Relaxed structures from a DFT study of interstitial H in a stack of monoclinic ZrO2(010) between TiN(001) electrodes with 5.5 more O per nm²

They can include metastable forms and reference structures, such as a clean host or a free molecule. Learned potentials proposed many of the starting structures, and made any amorphous part.

A periodic cell (HN60O124Ti60Zr56), relaxed in r2SCAN:
301
Lattice="10.6607 0 0 3.6445 10.1684 0 0.5174 -0.2549 30.6042" pbc="T T T"
Ti 5.847 7.702 0.006
N 11.25 2.256 0.114
N 11.961 6.399 0.14
Ti 9.87 6.653 0.058
N 6.131 9.846 0.106
N 8.936 0.41 0.198
N 4.845 1.315 0.151
N 7.215 3.035 0.161
N 3.057 3.89 0.197
N 9.569 4.693 0.248
N 5.413 5.622 0.193
N 7.848 7.238 0.227
N 3.682 8.133 0.191
N 10.236 8.941 0.23
Ti 11.328 2.152 2.131
N 0.369 0.088 2.218
Ti 8.977 0.506 2.195
N 6.888 0.918 2.201
Ti 4.808 1.344 2.187
N 2.74 1.763 2.198
N 9.264 2.585 2.198
Ti 7.204 3.014 2.223
N 5.122 3.466 2.175
Ti 3.044 3.823 2.223
N 11.658 4.285 2.169
N 7.502 5.14 2.224
N 3.371 6.022 2.192
Ti 11.972 6.406 2.24
N 9.905 6.819 2.212
N 5.77 7.721 2.191
Ti 3.699 8.208 2.201
N 12.287 8.536 2.214
N 8.159 9.386 2.165
Ti 6.075 9.888 2.179
Ti 9.577 4.657 2.257
Ti 5.428 5.582 2.26
Ti 7.842 7.256 2.271
Ti 10.23 8.981 2.264
N 4.813 1.339 4.321
Ti 2.745 1.759 4.333
N 11.343 2.178 4.32
Ti 9.28 2.596 4.346
N 7.204 3.031 4.33
Ti 5.121 3.454 4.331
N 3.062 3.883 4.333
Ti 11.665 4.251 4.306
N 9.585 4.707 4.348
Ti 7.504 5.142 4.346
N 5.438 5.586 4.343
Ti 3.376 5.999 4.309
N 11.912 6.346 4.267
Ti 9.891 6.83 4.342
Ti 5.769 7.719 4.316
N 3.76 8.184 4.273
Ti 8.142 9.396 4.292
N 6.076 9.827 4.321
Ti 0.358 0.104 4.37
N 8.951 0.488 4.355
Ti 6.891 0.915 4.351
N 7.828 7.268 4.356
Ti 12.299 8.538 4.39
N 10.222 8.962 4.351
H 13.144 7.312 5.424
Ti 7.23 3.026 6.431
Ti 9.602 4.674 6.441
Ti 5.436 5.612 6.443
Ti 12.012 6.422 6.423
Ti 7.818 7.305 6.442
N 0.33 0.08 6.51
Ti 8.942 0.546 6.487
N 6.877 0.928 6.494
Ti 4.795 1.303 6.451
N 2.75 1.752 6.451
Ti 11.349 2.193 6.497
N 9.284 2.606 6.487
N 5.147 3.455 6.456
Ti 3.053 3.878 6.471
N 11.675 4.296 6.493
N 7.526 5.152 6.469
N 9.901 6.835 6.49
N 5.741 7.705 6.488
Ti 3.663 8.093 6.455
Ti 10.173 8.992 6.459
N 8.125 9.391 6.45
Ti 6.077 9.819 6.484
N 3.418 5.93 6.581
N 12.214 8.662 6.592
N 4.856 1.413 8.421
N 5.488 5.555 8.438
N 11.956 6.467 8.418
N 5.955 9.825 8.439
N 11.39 2.163 8.48
N 7.222 3.028 8.521
N 3.129 3.819 8.451
N 9.578 4.684 8.468
N 7.852 7.268 8.514
N 10.159 8.957 8.493
N 8.916 0.572 8.622
Ti 5.162 3.47 8.595
N 3.662 8.116 8.581
Ti 6.876 0.97 8.707
Ti 7.47 5.17 8.735
Ti 9.938 6.729 8.656
Ti 12.239 8.514 8.682
Ti 0.315 0.148 8.755
Ti 5.696 7.745 8.802
Ti 3.332 5.983 8.902
Ti 2.888 1.638 9.037
Ti 11.736 4.247 8.963
Ti 9.307 2.69 9.071
Ti 8.263 9.185 9.086
O 3.702 0.384 10.29
O 2.083 5.154 10.328
O 5.092 3.394 10.538
O 10.655 3.558 10.481
O 10.142 6.26 10.518
O 6.087 8.12 10.527
O 10.734 0.542 10.639
O 6.775 0.829 10.612
O 7.472 5.064 10.553
O 4.317 6.114 10.577
O 11.993 8.601 10.585
O 2.465 2.502 10.681
O 8.903 8.61 10.775
O 8.546 2.522 10.952
Zr 8.774 0.288 11.508
Zr 3.532 4.419 11.551
Zr 9.137 4.655 11.578
Zr 6.411 2.52 11.878
Zr 11.541 2.161 11.971
Zr 10.587 7.613 11.984
Zr 7.837 9.814 12.015
Zr 5.23 7.212 12.13
O 4.9 1.311 12.839
O 9.093 6.286 12.849
O 3.651 6.07 12.929
O 10.053 1.1 12.997
O 2.178 0.951 13.103
O 2.266 3.576 13.068
O 10.343 3.636 13.107
O 4.989 3.711 13.126
O 7.673 3.719 13.109
O 4.152 8.588 13.146
O 12.049 8.886 13.055
O 7.475 1.125 13.156
O 6.733 8.594 13.172
O 11.635 6.337 13.304
O 9.394 8.832 13.251
O 6.386 6.17 13.397
Zr 13.303 7.41 14.085
Zr 3.587 2.306 14.156
Zr 8.926 2.344 14.192
Zr 8.032 7.308 14.238
Zr 6.223 4.551 14.633
Zr 11.573 4.646 14.582
Zr 5.343 9.626 14.577
Zr 10.741 9.714 14.643
O 3.439 0.576 15.282
O 8.722 0.661 15.409
O 2.531 5.724 15.364
O 7.89 5.667 15.419
O 2.139 3.206 15.681
O 4.785 3.202 15.671
O 7.467 3.177 15.733
O 10.151 3.25 15.671
O 3.901 8.305 15.674
O 6.565 8.295 15.741
O 9.254 8.291 15.725
O 11.909 8.323 15.699
O 0.774 0.636 15.972
O 6.068 0.645 16.001
O 5.242 5.687 16.045
O 10.57 5.719 16.015
Zr 3.541 4.617 16.754
Zr 8.906 4.59 16.81
Zr 8.02 9.683 16.77
Zr 13.374 9.687 16.767
Zr 6.182 2.315 17.23
Zr 11.532 2.318 17.199
Zr 5.318 7.396 17.221
Zr 10.659 7.408 17.218
O 4.46 1.233 17.919
O 9.823 1.24 17.929
O 3.604 6.319 17.927
O 8.961 6.313 17.947
O 2.292 3.702 18.25
O 4.96 3.706 18.33
O 7.629 3.699 18.286
O 10.303 3.705 18.326
O 4.108 8.798 18.33
O 6.773 8.784 18.271
O 9.436 8.799 18.34
O 12.105 8.788 18.252
O 1.807 1.227 18.65
O 7.131 1.227 18.667
O 6.273 6.316 18.68
O 11.606 6.32 18.678
Zr 3.52 2.317 19.377
Zr 8.863 2.305 19.383
Zr 8 7.398 19.388
Zr 13.332 7.403 19.384
Zr 6.233 4.596 19.829
Zr 11.563 4.602 19.822
Zr 5.381 9.682 19.825
Zr 10.707 9.678 19.827
O 3.465 0.59 20.524
O 8.792 0.59 20.527
O 2.635 5.671 20.523
O 7.96 5.669 20.53
O 2.13 3.207 20.932
O 4.795 3.2 20.872
O 10.118 3.207 20.865
O 3.945 8.285 20.873
O 6.604 8.287 20.94
O 9.272 8.282 20.878
O 11.937 8.286 20.929
O 7.462 3.208 20.964
O 0.779 0.602 21.262
O 6.133 0.584 21.287
O 5.302 5.665 21.302
O 10.622 5.668 21.293
Zr 3.573 4.588 21.994
Zr 8.899 4.587 22.007
Zr 8.04 9.671 21.992
Zr 13.383 9.68 21.986
Zr 6.188 2.321 22.433
Zr 11.51 2.334 22.423
Zr 5.342 7.388 22.445
Zr 10.663 7.396 22.422
O 4.484 1.213 23.139
O 3.615 6.304 23.147
O 8.936 6.316 23.144
O 9.801 1.222 23.179
O 2.303 3.717 23.487
O 7.653 3.707 23.541
O 10.309 3.716 23.53
O 4.09 8.772 23.52
O 6.763 8.766 23.481
O 9.428 8.777 23.531
O 12.093 8.79 23.463
O 4.978 3.695 23.552
O 1.821 1.227 23.803
O 7.155 1.26 23.877
O 6.263 6.293 23.926
O 11.627 6.308 23.875
Zr 3.52 2.301 24.577
Zr 8.89 2.327 24.636
Zr 7.97 7.362 24.604
Zr 13.304 7.369 24.583
Zr 5.313 9.722 25.011
Zr 10.676 9.71 24.969
Zr 6.273 4.559 25.099
Zr 11.598 4.617 25.074
O 3.336 0.609 25.733
O 7.917 5.714 25.83
O 8.641 0.696 25.874
O 2.615 5.682 25.873
O 3.842 8.3 26.045
O 4.829 3.127 26.079
O 2.187 3.168 26.133
O 10.213 3.274 26.05
O 9.198 8.282 26.086
O 11.887 8.381 26.086
O 6.49 8.337 26.182
O 5.879 0.535 26.336
O 11.246 0.67 26.306
O 7.523 3.235 26.304
O 10.564 5.835 26.401
O 5.196 5.601 26.464
Zr 7.896 9.649 27.207
Zr 13.316 9.675 27.233
Zr 3.609 4.418 27.273
Zr 9.075 4.667 27.269
Zr 5.122 7.335 27.519
Zr 6.214 2.113 27.554
Zr 11.561 2.252 27.631
Zr 10.583 7.639 27.585
O 4.433 1.133 28.374
O 4.203 8.923 28.463
O 10.032 3.311 28.577
O 2.062 3.787 28.628
O 12.261 8.379 28.634
O 2.085 0.809 28.664
O 7.44 0.96 28.686
O 10.21 0.977 28.694
O 5.283 3.511 28.706
O 3.898 5.991 28.665
O 9.151 8.787 28.667
O 7.774 4.829 28.77
O 10.147 6.16 28.814
O 6.578 7.61 28.789
Ti 0.762 -0.112 29.956
Ti 3.365 1.233 30.047
Ti 9.798 2.403 30.254
Ti 7.391 0.766 30.483
Ti 12.301 4.007 30.517
Ti 7.962 4.884 30.531
Ti 12.676 8.302 30.524
Ti 5.526 3.333 30.578
Ti 3.896 5.893 30.567
Ti 8.811 9.019 30.589

A periodic cell (HN60O124Ti60Zr56), relaxed in r2SCAN:
301
Lattice="10.6607 0 0 3.6445 10.1684 0 0.5174 -0.2549 30.6042" pbc="T T T"
Ti 5.832 7.709 0.002
N 11.249 2.265 0.117
N 11.953 6.405 0.132
Ti 9.877 6.654 0.056
N 6.125 9.851 0.106
N 8.934 0.424 0.195
N 4.84 1.317 0.15
N 7.212 3.042 0.161
N 3.052 3.901 0.201
N 9.573 4.698 0.249
N 5.413 5.629 0.19
N 7.841 7.247 0.23
N 3.681 8.153 0.188
N 10.226 8.951 0.225
Ti 11.329 2.161 2.138
N 0.362 0.097 2.217
Ti 8.979 0.511 2.191
N 6.883 0.926 2.195
Ti 4.795 1.351 2.179
N 2.736 1.771 2.189
N 9.26 2.593 2.198
Ti 7.203 3.025 2.216
N 5.117 3.473 2.179
Ti 3.038 3.833 2.233
N 11.657 4.296 2.182
N 7.5 5.146 2.217
N 3.367 6.038 2.171
Ti 11.955 6.418 2.241
N 9.898 6.829 2.207
N 5.763 7.726 2.195
Ti 3.69 8.209 2.202
N 12.276 8.549 2.19
N 8.151 9.394 2.163
Ti 6.064 9.892 2.18
Ti 9.573 4.676 2.26
Ti 5.438 5.589 2.265
Ti 7.838 7.26 2.269
Ti 10.224 8.988 2.257
Ti 3.342 6.074 4.205
N 8.948 0.503 4.34
Ti 6.88 0.93 4.336
N 4.808 1.34 4.314
Ti 2.746 1.746 4.314
N 11.334 2.186 4.314
Ti 9.274 2.606 4.335
N 7.202 3.037 4.324
Ti 5.114 3.45 4.342
Ti 11.679 4.288 4.324
N 9.595 4.707 4.346
Ti 7.505 5.135 4.331
N 11.964 6.419 4.33
Ti 9.913 6.826 4.331
Ti 5.742 7.725 4.328
N 3.687 8.146 4.334
Ti 12.286 8.547 4.348
N 10.207 8.966 4.337
Ti 8.136 9.409 4.282
N 6.07 9.819 4.316
Ti 0.352 0.078 4.363
N 3.052 3.893 4.356
N 5.43 5.603 4.351
N 7.828 7.277 4.35
H 3.726 5.381 5.987
Ti 4.831 1.274 6.443
Ti 7.235 3.004 6.425
Ti 9.567 4.676 6.437
Ti 11.901 6.426 6.427
Ti 7.862 7.332 6.44
Ti 3.692 8.203 6.45
Ti 10.187 8.982 6.433
N 8.139 9.392 6.443
N 0.332 0.08 6.514
Ti 8.936 0.532 6.46
N 6.883 0.915 6.487
N 2.737 1.719 6.475
Ti 11.283 2.156 6.488
N 9.27 2.595 6.483
N 5.13 3.468 6.459
Ti 2.993 3.639 6.487
N 11.671 4.283 6.5
N 7.542 5.153 6.481
Ti 5.628 5.613 6.451
N 9.893 6.835 6.493
N 5.755 7.712 6.49
N 12.274 8.556 6.495
Ti 6.088 9.836 6.478
N 3.328 6.113 6.599
N 4.867 1.402 8.417
N 3.122 3.824 8.437
N 5.493 5.564 8.426
N 11.949 6.475 8.426
N 5.963 9.83 8.446
N 11.368 2.161 8.481
N 7.225 3.024 8.521
N 9.572 4.681 8.478
N 7.867 7.272 8.523
N 10.181 8.949 8.479
N 8.917 0.55 8.607
Ti 5.161 3.473 8.574
N 3.661 8.124 8.588
Ti 6.888 0.968 8.705
Ti 9.936 6.72 8.681
Ti 12.241 8.507 8.693
Ti 0.306 0.146 8.759
Ti 7.479 5.158 8.764
Ti 5.705 7.755 8.791
Ti 11.747 4.235 8.948
Ti 3.325 6.008 8.917
Ti 2.9 1.608 9.046
Ti 9.322 2.691 9.074
Ti 8.288 9.177 9.088
O 3.72 0.375 10.295
O 2.088 5.147 10.324
O 5.09 3.392 10.532
O 10.662 3.556 10.485
O 10.145 6.251 10.53
O 6.094 8.112 10.525
O 10.73 0.538 10.644
O 6.783 0.825 10.61
O 7.465 5.055 10.576
O 4.318 6.113 10.574
O 12.002 8.591 10.58
O 2.467 2.488 10.677
O 8.926 8.607 10.778
O 8.552 2.518 10.959
Zr 8.777 0.286 11.516
Zr 3.535 4.414 11.548
Zr 9.145 4.644 11.589
Zr 6.414 2.523 11.871
Zr 11.545 2.157 11.971
Zr 10.593 7.605 11.994
Zr 7.85 9.807 12.022
Zr 5.238 7.21 12.129
O 4.906 1.309 12.837
O 3.655 6.068 12.925
O 9.1 6.281 12.856
O 10.057 1.096 13.002
O 2.183 0.947 13.104
O 2.271 3.572 13.066
O 10.347 3.632 13.111
O 4.994 3.708 13.124
O 7.677 3.715 13.112
O 4.159 8.585 13.147
O 12.054 8.882 13.053
O 7.478 1.122 13.157
O 6.74 8.591 13.173
O 11.642 6.332 13.308
O 9.4 8.827 13.256
O 6.39 6.168 13.4
Zr 13.311 7.406 14.087
Zr 3.592 2.303 14.156
Zr 8.928 2.34 14.196
Zr 8.035 7.304 14.244
Zr 6.226 4.547 14.635
Zr 11.578 4.641 14.587
Zr 5.348 9.624 14.579
Zr 10.745 9.713 14.648
O 3.445 0.573 15.281
O 8.726 0.658 15.411
O 2.537 5.72 15.364
O 7.893 5.663 15.422
O 2.143 3.202 15.681
O 4.788 3.199 15.67
O 7.47 3.174 15.735
O 10.154 3.247 15.673
O 3.905 8.302 15.674
O 6.569 8.292 15.742
O 9.257 8.288 15.728
O 11.913 8.32 15.699
O 0.779 0.633 15.974
O 6.072 0.643 16.004
O 5.246 5.683 16.047
O 10.574 5.716 16.017
Zr 3.545 4.613 16.758
Zr 8.91 4.587 16.814
Zr 8.023 9.681 16.774
Zr 13.378 9.683 16.771
Zr 6.184 2.313 17.233
Zr 11.535 2.315 17.202
Zr 5.321 7.393 17.223
Zr 10.663 7.407 17.221
O 4.462 1.232 17.92
O 9.825 1.238 17.93
O 3.606 6.317 17.928
O 8.964 6.311 17.949
O 2.295 3.7 18.251
O 4.962 3.704 18.331
O 7.632 3.697 18.288
O 10.306 3.703 18.328
O 4.11 8.796 18.331
O 6.775 8.783 18.272
O 9.439 8.797 18.341
O 12.108 8.786 18.253
O 1.81 1.225 18.652
O 7.133 1.225 18.668
O 6.275 6.314 18.681
O 11.609 6.317 18.679
Zr 3.522 2.315 19.38
Zr 8.865 2.303 19.386
Zr 8.002 7.396 19.391
Zr 13.334 7.401 19.386
Zr 6.235 4.595 19.833
Zr 11.564 4.601 19.825
Zr 5.382 9.681 19.828
Zr 10.708 9.677 19.831
O 3.466 0.589 20.525
O 8.793 0.588 20.529
O 2.637 5.669 20.524
O 7.962 5.668 20.532
O 2.131 3.206 20.933
O 4.796 3.2 20.872
O 10.119 3.206 20.867
O 3.946 8.285 20.874
O 6.605 8.286 20.941
O 9.273 8.282 20.879
O 11.939 8.285 20.93
O 7.463 3.207 20.966
O 0.779 0.601 21.263
O 6.134 0.584 21.288
O 5.303 5.665 21.303
O 10.624 5.668 21.294
Zr 3.574 4.588 21.997
Zr 8.901 4.586 22.01
Zr 8.04 9.671 21.995
Zr 13.384 9.68 21.989
Zr 6.189 2.32 22.436
Zr 11.511 2.333 22.426
Zr 5.343 7.388 22.448
Zr 10.663 7.395 22.425
O 4.485 1.214 23.141
O 3.616 6.304 23.148
O 8.936 6.316 23.145
O 9.801 1.222 23.18
O 2.304 3.718 23.488
O 7.654 3.707 23.542
O 10.309 3.716 23.532
O 4.09 8.772 23.521
O 6.763 8.766 23.481
O 9.428 8.778 23.532
O 12.092 8.791 23.463
O 4.979 3.696 23.552
O 1.822 1.227 23.803
O 7.155 1.26 23.877
O 6.265 6.293 23.926
O 11.627 6.308 23.875
Zr 3.519 2.303 24.58
Zr 8.89 2.327 24.639
Zr 7.97 7.363 24.606
Zr 13.304 7.37 24.585
Zr 5.31 9.722 25.014
Zr 10.675 9.711 24.971
Zr 6.273 4.56 25.101
Zr 11.599 4.619 25.076
O 3.333 0.611 25.734
O 7.918 5.715 25.83
O 8.638 0.697 25.876
O 2.614 5.684 25.874
O 3.841 8.301 26.047
O 4.827 3.13 26.081
O 2.186 3.17 26.135
O 10.211 3.277 26.052
O 9.199 8.284 26.088
O 11.886 8.381 26.085
O 6.489 8.338 26.182
O 5.876 0.538 26.335
O 11.243 0.673 26.304
O 7.521 3.236 26.305
O 10.567 5.837 26.404
O 5.195 5.605 26.461
Zr 7.893 9.65 27.204
Zr 13.312 9.675 27.237
Zr 3.609 4.425 27.279
Zr 9.076 4.671 27.271
Zr 5.115 7.335 27.524
Zr 6.21 2.116 27.553
Zr 11.558 2.255 27.63
Zr 10.586 7.641 27.588
O 4.43 1.132 28.375
O 4.204 8.931 28.459
O 10.031 3.316 28.579
O 2.057 3.793 28.629
O 12.257 8.386 28.636
O 2.081 0.815 28.664
O 7.436 0.965 28.686
O 10.207 0.982 28.692
O 5.276 3.514 28.705
O 3.899 5.994 28.666
O 9.147 8.789 28.666
O 7.768 4.832 28.767
O 10.135 6.164 28.814
O 6.578 7.616 28.79
Ti 0.758 -0.109 29.957
Ti 3.359 1.234 30.047
Ti 9.799 2.408 30.255
Ti 7.387 0.773 30.481
Ti 12.299 4.017 30.513
Ti 7.956 4.893 30.527
Ti 12.679 8.308 30.541
Ti 5.517 3.35 30.576
Ti 3.886 5.897 30.588
Ti 8.809 9.018 30.577

A periodic cell (HN60O124Ti60Zr56), relaxed in r2SCAN:
301
Lattice="10.6607 0 0 3.6445 10.1684 0 0.5174 -0.2549 30.6042" pbc="T T T"
Ti 5.839 7.698 0
N 4.843 1.307 0.147
N 11.254 2.24 0.113
N 11.957 6.393 0.146
Ti 9.861 6.651 0.059
N 6.124 9.838 0.105
N 8.937 0.412 0.196
N 7.22 3.028 0.161
N 3.059 3.875 0.188
N 5.411 5.615 0.192
N 7.842 7.235 0.226
N 3.683 8.125 0.198
N 10.228 8.943 0.22
N 9.572 4.692 0.251
Ti 11.327 2.135 2.125
N 0.369 0.062 2.221
Ti 8.972 0.478 2.202
N 6.885 0.92 2.196
Ti 4.807 1.34 2.173
N 2.745 1.743 2.189
N 9.263 2.587 2.202
Ti 7.218 3.014 2.211
N 5.131 3.455 2.171
Ti 3.046 3.814 2.22
N 11.662 4.272 2.166
N 7.508 5.131 2.225
N 3.365 6.012 2.188
Ti 11.992 6.416 2.197
N 9.9 6.821 2.214
N 5.755 7.718 2.195
Ti 3.688 8.181 2.211
N 12.283 8.525 2.199
N 8.144 9.388 2.161
Ti 6.061 9.877 2.167
Ti 9.596 4.667 2.263
Ti 5.414 5.571 2.261
Ti 7.824 7.255 2.26
Ti 10.226 8.972 2.256
N 8.955 0.497 4.348
Ti 6.895 0.901 4.348
N 4.817 1.332 4.316
Ti 2.752 1.748 4.33
N 11.344 2.127 4.318
Ti 9.28 2.557 4.347
N 7.21 3.025 4.33
Ti 5.115 3.453 4.33
N 3.076 3.861 4.327
Ti 11.708 4.075 4.272
N 9.619 4.718 4.345
Ti 7.486 5.142 4.345
N 5.452 5.575 4.344
Ti 3.436 5.972 4.31
N 11.992 6.43 4.318
Ti 9.753 6.941 4.311
Ti 5.778 7.702 4.322
N 10.209 8.976 4.345
Ti 8.147 9.394 4.29
N 6.072 9.812 4.318
Ti 0.357 0.107 4.375
N 7.789 7.283 4.353
N 3.679 8.117 4.356
Ti 12.275 8.613 4.367
H 11.284 5.878 4.847
Ti 4.813 1.306 6.447
Ti 7.25 3.031 6.434
Ti 3.046 3.867 6.447
Ti 9.631 4.694 6.446
Ti 5.428 5.604 6.431
Ti 10.181 8.971 6.444
N 0.353 0.068 6.523
Ti 8.95 0.516 6.468
N 6.891 0.922 6.488
N 2.765 1.745 6.459
Ti 11.35 2.177 6.495
N 9.289 2.607 6.491
N 5.155 3.452 6.456
N 11.682 4.299 6.48
N 7.531 5.148 6.468
N 3.384 6.009 6.501
N 9.907 6.838 6.488
Ti 7.811 7.301 6.45
N 5.752 7.713 6.495
Ti 3.707 8.12 6.465
N 12.287 8.555 6.513
N 8.135 9.391 6.453
Ti 6.088 9.822 6.491
Ti 12.05 6.433 6.587
N 4.867 1.39 8.419
N 3.136 3.834 8.435
N 5.467 5.569 8.435
N 11.969 6.513 8.447
N 5.992 9.826 8.445
N 11.399 2.162 8.482
N 7.23 3.03 8.518
N 9.576 4.695 8.467
N 7.863 7.278 8.517
N 10.183 8.964 8.481
N 8.93 0.549 8.614
Ti 5.165 3.468 8.586
N 3.682 8.116 8.6
Ti 6.892 0.956 8.697
Ti 7.467 5.152 8.727
Ti 9.894 6.745 8.688
Ti 12.249 8.554 8.713
Ti 0.325 0.137 8.763
Ti 5.738 7.752 8.81
Ti 3.391 6.003 8.935
Ti 2.902 1.625 9.011
Ti 9.302 2.699 9.047
Ti 11.804 4.161 9.007
Ti 8.266 9.237 9.068
O 3.693 0.424 10.31
O 2.113 5.176 10.333
O 5.085 3.384 10.535
O 10.646 3.559 10.49
O 10.139 6.266 10.523
O 6.101 8.132 10.545
O 10.739 0.542 10.646
O 6.785 0.829 10.608
O 2.426 2.551 10.635
O 7.468 5.062 10.552
O 4.35 6.109 10.601
O 12.002 8.604 10.591
O 8.912 8.636 10.759
O 8.543 2.522 10.954
Zr 8.779 0.299 11.515
Zr 3.543 4.419 11.566
Zr 9.128 4.65 11.579
Zr 6.415 2.517 11.872
Zr 11.542 2.164 11.973
Zr 10.587 7.613 11.995
Zr 7.836 9.808 12.01
Zr 5.24 7.222 12.144
O 4.901 1.307 12.838
O 9.093 6.288 12.85
O 3.656 6.076 12.939
O 10.053 1.105 13.001
O 2.179 0.954 13.101
O 2.273 3.573 13.067
O 10.346 3.638 13.11
O 4.996 3.709 13.127
O 7.676 3.721 13.109
O 12.049 8.889 13.057
O 7.475 1.129 13.159
O 4.153 8.596 13.153
O 6.737 8.597 13.184
O 11.637 6.34 13.306
O 9.396 8.831 13.252
O 6.392 6.171 13.404
Zr 13.305 7.415 14.091
Zr 3.593 2.302 14.158
Zr 8.927 2.349 14.197
Zr 8.035 7.309 14.245
Zr 6.225 4.551 14.637
Zr 11.575 4.647 14.587
Zr 5.345 9.631 14.583
Zr 10.742 9.718 14.646
O 3.439 0.579 15.287
O 8.722 0.664 15.412
O 2.531 5.727 15.368
O 7.891 5.667 15.424
O 2.14 3.208 15.681
O 4.786 3.203 15.672
O 7.468 3.178 15.735
O 10.152 3.253 15.674
O 3.903 8.308 15.678
O 6.566 8.297 15.746
O 9.255 8.294 15.727
O 11.909 8.326 15.701
O 0.774 0.64 15.974
O 6.068 0.648 16.002
O 5.243 5.688 16.047
O 10.57 5.721 16.015
Zr 3.542 4.618 16.757
Zr 8.908 4.591 16.815
Zr 8.021 9.683 16.776
Zr 13.374 9.689 16.771
Zr 6.182 2.316 17.234
Zr 11.534 2.32 17.203
Zr 5.319 7.397 17.225
Zr 10.661 7.41 17.221
O 4.462 1.234 17.923
O 9.824 1.242 17.932
O 3.606 6.32 17.93
O 8.964 6.314 17.951
O 2.293 3.703 18.251
O 4.961 3.707 18.331
O 7.63 3.7 18.288
O 10.304 3.707 18.329
O 4.108 8.799 18.332
O 6.773 8.785 18.274
O 9.437 8.8 18.341
O 12.106 8.789 18.254
O 1.809 1.227 18.651
O 7.132 1.227 18.668
O 6.274 6.316 18.681
O 11.608 6.32 18.679
Zr 3.52 2.318 19.38
Zr 8.863 2.305 19.387
Zr 8 7.398 19.392
Zr 13.332 7.404 19.387
Zr 6.233 4.597 19.833
Zr 11.563 4.604 19.826
Zr 5.381 9.683 19.829
Zr 10.707 9.679 19.831
O 3.464 0.591 20.527
O 8.791 0.591 20.53
O 2.635 5.672 20.525
O 7.96 5.67 20.533
O 2.129 3.208 20.932
O 4.795 3.201 20.873
O 10.118 3.208 20.867
O 3.946 8.286 20.875
O 6.604 8.288 20.941
O 9.272 8.283 20.879
O 11.937 8.287 20.93
O 7.462 3.209 20.966
O 0.777 0.604 21.262
O 6.132 0.585 21.288
O 5.302 5.666 21.303
O 10.621 5.669 21.294
Zr 3.573 4.589 21.996
Zr 8.899 4.587 22.011
Zr 8.039 9.671 21.995
Zr 13.383 9.681 21.989
Zr 6.189 2.321 22.436
Zr 11.51 2.334 22.425
Zr 5.343 7.388 22.448
Zr 10.663 7.396 22.425
O 4.485 1.214 23.14
O 3.616 6.304 23.149
O 8.936 6.317 23.147
O 9.801 1.222 23.181
O 2.303 3.718 23.486
O 7.653 3.706 23.543
O 10.308 3.716 23.532
O 4.089 8.772 23.521
O 6.763 8.765 23.482
O 9.428 8.778 23.531
O 12.092 8.79 23.463
O 4.978 3.696 23.551
O 1.822 1.226 23.8
O 7.155 1.259 23.877
O 6.264 6.293 23.927
O 11.626 6.308 23.875
Zr 3.519 2.303 24.577
Zr 8.889 2.326 24.64
Zr 7.97 7.363 24.607
Zr 13.303 7.368 24.585
Zr 5.31 9.723 25.012
Zr 10.675 9.709 24.971
Zr 6.273 4.56 25.101
Zr 11.597 4.618 25.076
O 3.332 0.611 25.731
O 7.917 5.715 25.833
O 8.637 0.695 25.877
O 2.614 5.68 25.874
O 3.84 8.299 26.046
O 4.828 3.127 26.078
O 2.185 3.167 26.131
O 10.212 3.275 26.052
O 9.198 8.285 26.087
O 11.885 8.379 26.085
O 6.488 8.339 26.184
O 5.875 0.538 26.332
O 11.243 0.669 26.304
O 7.523 3.235 26.303
O 10.566 5.837 26.402
O 5.192 5.6 26.462
Zr 7.891 9.656 27.204
Zr 13.313 9.672 27.237
Zr 3.606 4.414 27.275
Zr 9.078 4.669 27.274
Zr 5.116 7.333 27.518
Zr 6.217 2.113 27.551
Zr 11.561 2.25 27.631
Zr 10.582 7.639 27.589
O 4.431 1.14 28.372
O 4.2 8.918 28.465
O 10.03 3.308 28.578
O 2.061 3.778 28.628
O 12.258 8.379 28.633
O 2.087 0.8 28.658
O 7.44 0.956 28.683
O 10.211 0.975 28.692
O 5.29 3.512 28.701
O 3.895 5.987 28.664
O 9.141 8.788 28.665
O 7.772 4.822 28.772
O 10.135 6.16 28.812
O 6.574 7.598 28.789
Ti 0.762 -0.115 29.959
Ti 3.358 1.236 30.046
Ti 9.795 2.393 30.252
Ti 7.395 0.753 30.479
Ti 12.3 3.997 30.527
Ti 7.962 4.879 30.532
Ti 12.677 8.304 30.537
Ti 5.524 3.327 30.571
Ti 3.903 5.884 30.568
Ti 8.807 9.021 30.576
